Relaxed structures: P4/nmm LaSF(001) on Fm-3m SnTe(100)

5 cells of LaSF(001) on 4 of SnTe(100), with [2-10] along [011]; the film is strained by −0.8% and −0.8% in the plane and +0.9% along its normal. The learned potential PET-MAD placed the film on the substrate, for up to three pairs of terminations. DFT then relaxed up to 6 Å on each side of the interface, with the rest of the substrate held and the rest of the film rigid, and the same atoms of each slab alone.

The interface (30 F, 30 La, 30 S, 28 Sn and 28 Te atoms), relaxed in r2SCAN+rVV10:
146
Lattice="8.9622 0 0 0 8.9622 0 0 0 56" pbc="T T F"
Te 2.231 2.232 7.446
Te 6.712 2.232 7.446
Te 2.231 6.713 7.446
Te 6.712 6.713 7.446
Sn 0 0.02 7.551
Sn 4.481 0.02 7.551
Sn 0 4.501 7.551
Sn 4.481 4.501 7.551
Sn 2.232 2.244 10.468
Sn 6.713 2.244 10.468
Te 4.465 4.472 10.534
Te 8.946 4.472 10.534
Sn 2.232 6.725 10.468
Sn 6.713 6.725 10.468
Te 4.465 8.953 10.534
Te 8.946 8.953 10.534
Sn 0 0 13.768
Sn 4.481 0 13.768
Te 2.24 2.24 13.768
Te 6.722 2.24 13.768
Sn 0 4.481 13.768
Sn 4.481 4.481 13.768
Te 2.24 6.722 13.768
Te 6.722 6.722 13.768
Te 0 0 16.936
Te 4.481 0 16.936
Sn 2.24 2.24 16.936
Sn 6.722 2.24 16.936
Te 0 4.481 16.936
Te 4.481 4.481 16.936
Sn 2.24 6.722 16.936
Sn 6.722 6.722 16.936
Sn 0 0 20.105
Sn 4.481 0 20.105
Te 2.24 2.24 20.105
Te 6.722 2.24 20.105
Sn 0 4.481 20.105
Sn 4.481 4.481 20.105
Te 2.24 6.722 20.105
Te 6.722 6.722 20.105
Te 4.466 4.474 23.256
Te 8.948 4.473 23.326
Te 4.469 8.954 23.327
Sn 2.285 2.23 23.366
Sn 6.736 2.259 23.378
Sn 2.262 6.686 23.364
Sn 6.711 6.706 23.378
Te 8.947 8.953 23.514
Sn 4.602 0.005 26.315
Sn 0.099 4.436 26.311
Te 2.288 2.222 26.378
Te 6.728 2.282 26.385
Sn 4.563 4.466 26.361
Te 2.23 6.655 26.374
Te 6.668 6.725 26.38
Sn 0.149 8.92 26.47
S 4.412 4.468 29.377
S 6.171 0.818 29.558
S 0.758 2.691 29.555
S 8.048 6.244 29.573
S 2.615 8.111 29.567
La 3.487 1.774 30.382
La 7.093 3.554 30.384
La 1.709 5.379 30.388
La 5.312 7.157 30.39
La 8.88 8.947 30.438
F 1.707 0.907 32.02
F 7.961 1.775 32.016
F 5.279 2.692 31.972
F 2.63 3.588 31.97
F 8.883 4.463 32.029
F 6.173 5.344 31.976
F 3.522 6.237 31.973
F 0.838 7.157 32.024
F 7.088 8.03 32.021
F 4.398 8.947 32.028
La 6.186 0.88 33.603
La 0.814 2.679 33.603
La 4.4 4.465 33.611
La 7.985 6.252 33.602
La 2.612 8.052 33.603
S 3.503 1.777 34.442
S 7.088 3.569 34.442
S 1.711 5.362 34.442
S 5.296 7.154 34.442
S 8.88 8.947 34.442
S 6.192 0.881 36.549
S 0.814 2.673 36.549
S 4.399 4.465 36.549
S 7.984 6.258 36.549
S 2.607 8.05 36.549
La 3.502 1.776 37.389
La 7.087 3.568 37.389
La 1.709 5.361 37.389
La 5.294 7.153 37.389
La 8.879 8.946 37.389
F 1.71 0.88 38.994
F 7.983 1.777 38.992
F 5.294 2.673 38.994
F 2.606 3.569 38.992
F 8.879 4.465 38.994
F 6.191 5.362 38.992
F 3.502 6.258 38.994
F 0.813 7.154 38.992
F 7.087 8.05 38.994
F 4.398 8.946 38.992
La 6.191 0.881 40.597
La 0.814 2.673 40.597
La 4.399 4.466 40.597
La 7.983 6.258 40.597
La 2.606 8.051 40.597
S 3.503 1.777 41.436
S 7.088 3.569 41.436
S 1.711 5.362 41.436
S 5.296 7.154 41.436
S 8.88 8.947 41.436
S 6.192 0.881 43.543
S 0.814 2.673 43.543
S 4.399 4.465 43.543
S 7.984 6.258 43.543
S 2.607 8.05 43.543
La 3.504 1.774 44.381
La 7.089 3.567 44.381
La 1.712 5.359 44.381
La 5.296 7.151 44.381
La 8.881 8.944 44.381
F 1.717 0.878 45.999
F 7.986 1.772 45.999
F 5.302 2.67 45.999
F 2.608 3.565 45.999
F 8.887 4.463 45.999
F 6.193 5.357 45.999
F 3.51 6.255 45.999
F 0.816 7.15 45.999
F 7.094 8.047 45.999
F 4.401 8.942 45.999
La 6.196 0.878 47.627
La 0.819 2.671 47.627
La 4.404 4.463 47.627
La 7.989 6.256 47.627
La 2.611 8.048 47.627
S 3.509 1.779 48.538
S 7.094 3.571 48.538
S 1.716 5.363 48.538
S 5.301 7.156 48.538
S 8.886 8.948 48.538

The strained slab of P4/nmm LaSF(001) alone (30 F, 30 La and 30 S atoms), relaxed in r2SCAN+rVV10:
90
Lattice="8.9622 0 0 0 8.9622 0 0 0 33.6" pbc="T T F"
S 6.186 0.881 7.283
S 0.809 2.674 7.283
S 4.394 4.466 7.283
S 7.979 6.259 7.283
S 2.601 8.051 7.283
La 3.497 1.777 8.198
La 7.082 3.569 8.198
La 1.705 5.362 8.198
La 5.29 7.154 8.198
La 8.875 8.947 8.198
F 1.705 0.88 9.803
F 7.979 1.777 9.804
F 5.29 2.672 9.804
F 2.601 3.569 9.804
F 8.874 4.465 9.804
F 6.186 5.362 9.804
F 3.497 6.258 9.804
F 0.809 7.154 9.803
F 7.082 8.05 9.803
F 4.394 8.947 9.803
La 6.185 0.88 11.408
La 0.808 2.673 11.408
La 4.393 4.465 11.408
La 7.978 6.258 11.408
La 2.6 8.05 11.408
S 3.496 1.777 12.249
S 7.081 3.569 12.249
S 1.704 5.362 12.249
S 5.289 7.154 12.249
S 8.874 8.947 12.249
S 6.185 0.881 14.356
S 0.808 2.673 14.356
S 4.393 4.465 14.356
S 7.977 6.258 14.356
S 2.6 8.05 14.356
La 3.495 1.776 15.195
La 7.08 3.568 15.195
La 1.702 5.361 15.195
La 5.287 7.153 15.195
La 8.872 8.946 15.195
F 1.703 0.88 16.801
F 7.976 1.777 16.799
F 5.288 2.673 16.801
F 2.599 3.569 16.799
F 8.873 4.465 16.801
F 6.184 5.362 16.799
F 3.495 6.258 16.801
F 0.806 7.154 16.799
F 7.08 8.05 16.801
F 4.391 8.946 16.799
La 6.184 0.881 18.404
La 0.807 2.673 18.404
La 4.392 4.466 18.404
La 7.977 6.258 18.404
La 2.599 8.051 18.404
S 3.496 1.777 19.243
S 7.081 3.569 19.243
S 1.704 5.362 19.243
S 5.289 7.154 19.243
S 8.874 8.947 19.243
S 6.185 0.881 21.349
S 0.808 2.673 21.349
S 4.393 4.465 21.349
S 7.977 6.258 21.349
S 2.6 8.05 21.349
La 3.497 1.774 22.188
La 7.082 3.567 22.188
La 1.705 5.359 22.188
La 5.29 7.151 22.188
La 8.875 8.944 22.188
F 1.71 0.878 23.806
F 7.979 1.772 23.806
F 5.295 2.67 23.806
F 2.602 3.565 23.806
F 8.88 4.463 23.806
F 6.186 5.357 23.806
F 3.503 6.255 23.806
F 0.809 7.15 23.806
F 7.088 8.047 23.806
F 4.394 8.942 23.806
La 6.189 0.878 25.434
La 0.812 2.671 25.434
La 4.397 4.463 25.434
La 7.982 6.256 25.434
La 2.604 8.048 25.434
S 3.502 1.779 26.345
S 7.087 3.571 26.345
S 1.71 5.363 26.345
S 5.295 7.156 26.345
S 8.879 8.948 26.345
